Relaxed structures from a DFT study of the aqueous cleavage of the Si-N bond of Si(NHSiH3)2(OH)-NHSiH3 (a cluster model of silicon nitride) by NH2O⁻; 3 further explicit waters

They can include metastable forms and fragments. Learned potentials proposed many of the starting structures.

The reactants' complex (21 H, 4 N, 5 O and 4 Si atoms, charge -1, singlet), relaxed in B3LYP-D4 in a continuum of water:
34
pbc="F F F"
O 1.185 0.826 -0.521
Si 0.324 -0.425 0
N 0.884 -1.05 1.519
Si -0.083 -1.283 2.924
N -1.338 -0.009 0.255
Si -2.715 -0.86 -0.32
N 0.355 -1.771 -1.094
Si 0.648 -3.414 -0.67
O 0.062 2.186 -2.437
N -1.04 2.908 -1.887
O 1.578 2.61 1.373
O 3.534 0.287 -1.617
O -1.175 3.116 0.917
H 0.477 1.683 -1.663
H 1.886 -1.202 1.632
H 0.777 -1.897 3.971
H -1.235 -2.19 2.68
H -0.639 -0.021 3.485
H -1.504 0.94 0.601
H -3.933 -0.221 0.246
H -2.86 -0.849 -1.804
H -2.697 -2.287 0.093
H -1.889 2.481 -2.273
H 0.455 -4.243 -1.89
H 2.029 -3.663 -0.171
H -0.281 -3.906 0.38
H -1.125 3.043 -0.075
H -0.989 3.843 -2.301
H 1.786 2.114 2.179
H 1.478 1.907 0.656
H 0.244 -1.575 -2.088
H 2.639 0.476 -1.202
H 3.407 -0.542 -2.101
H -0.246 2.987 1.204

The products' complex (21 H, 4 N, 5 O and 4 Si atoms, charge -1, singlet), relaxed in B3LYP-D4 in a continuum of water:
34
pbc="F F F"
O 1.01 -0.237 -1.507
Si -0.406 0.48 -1.506
N -0.366 2.094 -0.873
Si -1.502 2.959 0.09
N -1.177 0.58 -3.05
Si -1.838 1.997 -3.773
N 1.758 -2.448 2.257
Si 0.66 -3.393 3.21
O -1.561 -0.359 -0.591
N -1.2 -0.602 0.779
O 1.021 0.553 2.125
O 2.881 0.677 0.044
O 1.184 -2.748 -0.567
H 1.632 -1.429 2.307
H 0.525 2.573 -1.016
H -2.808 2.26 0.045
H -1.682 4.346 -0.418
H -1.092 3.079 1.516
H -1.187 -0.262 -3.625
H -2.869 2.644 -2.918
H -0.821 3.042 -4.074
H -2.476 1.601 -5.056
H 2.751 -2.667 2.35
H 0.88 -4.826 2.896
H 0.792 -3.226 4.686
H -0.719 -2.998 2.831
H -1.042 -1.612 0.842
H -2.06 -0.425 1.306
H 1.718 0.681 1.443
H 0.241 0.218 1.613
H 3.101 1.57 -0.259
H 2.165 0.347 -0.597
H 1.382 -2.655 0.394
H 1.103 -1.813 -0.907

An intermediate (21 H, 4 N, 5 O and 4 Si atoms, charge -1, singlet), relaxed in B3LYP-D4 in a continuum of water:
34
pbc="F F F"
O 1.428 0.22 -0.975
Si -0.073 0.296 -0.19
N -0.619 -1.06 0.799
Si 0.202 -1.478 2.265
N -0.885 1.831 0.004
Si -0.582 2.927 1.295
N -0.943 -0.232 -1.709
Si -0.494 0.327 -3.276
O 0.848 0.798 1.422
N 2.241 1.055 1.334
O -3.214 -0.066 1.569
O 2.327 -2.351 -1.241
O -0.33 -3.018 -1.986
H 2.111 0.569 -0.341
H -1.05 -1.838 0.303
H -0.269 -2.869 2.573
H -0.176 -0.678 3.457
H 1.684 -1.597 2.203
H -1.593 2.092 -0.678
H -0.986 2.472 2.653
H 0.798 3.481 1.38
H -1.45 4.116 1.013
H -1.957 -0.277 -1.589
H 0.668 -0.419 -3.824
H -1.638 0.119 -4.208
H -0.138 1.775 -3.342
H 2.384 2.017 1.656
H 2.696 0.447 2.024
H -3.225 0.826 1.191
H 2.52 -2.629 -0.333
H -0.609 -2.069 -1.9
H -2.309 -0.398 1.343
H 2.017 -1.413 -1.153
H 0.618 -2.974 -1.741

An intermediate (21 H, 4 N, 5 O and 4 Si atoms, charge -1, singlet), relaxed in B3LYP-D4 in a continuum of water:
34
pbc="F F F"
O 1.254 0.614 -1.028
Si 0.03 0.604 0.13
N -1.063 1.955 0.226
Si -0.732 3.365 1.159
N -0.128 -0.752 1.198
Si 0.716 -0.878 2.692
N -1.108 -0.277 -1.244
Si -1.03 0.378 -2.906
O 1.075 1.428 1.367
N 2.409 1.761 1.003
O -1.924 -3.329 0.604
O 2.012 -2.034 -1.685
O -0.463 -2.938 -1.489
H 2.036 1.061 -0.613
H -1.958 1.939 -0.257
H -0.75 3.18 2.634
H -1.839 4.322 0.855
H 0.53 4.067 0.801
H -0.746 -1.532 0.969
H 2.197 -0.793 2.582
H 0.288 0.072 3.754
H 0.417 -2.244 3.22
H -2.077 -0.281 -0.908
H 0.107 -0.25 -3.604
H -2.293 0.017 -3.593
H -0.9 1.849 -2.875
H 2.508 2.767 1.175
H 3.016 1.292 1.683
H -1.475 -3.995 1.143
H -1.353 -3.237 -0.24
H -0.84 -3.289 -2.308
H 1.844 -1.091 -1.48
H 1.09 -2.437 -1.644
H -0.849 -1.313 -1.319

A reactant or product on its own (11 H, 3 N, 2 O and 3 Si atoms, singlet), relaxed in B3LYP-D4 in a continuum of water:
19
pbc="F F F"
N -2.729 0.436 -0.656
O -1.844 -0.282 0.239
Si -0.457 0.582 0.568
O -0.838 2.089 1.111
N 0.526 0.664 -0.828
Si 0.664 -0.44 -2.156
N 0.353 -0.258 1.806
Si 1.936 -0.96 1.707
H -2.882 -0.214 -1.434
H -3.62 0.474 -0.152
H -1.421 2.624 0.551
H 1.098 1.508 -0.902
H 0.01 -1.712 -1.769
H 2.092 -0.69 -2.476
H 0.012 0.073 -3.391
H -0.123 -0.359 2.703
H 2.997 0.06 1.502
H 2.189 -1.663 2.988
H 2.038 -1.933 0.59
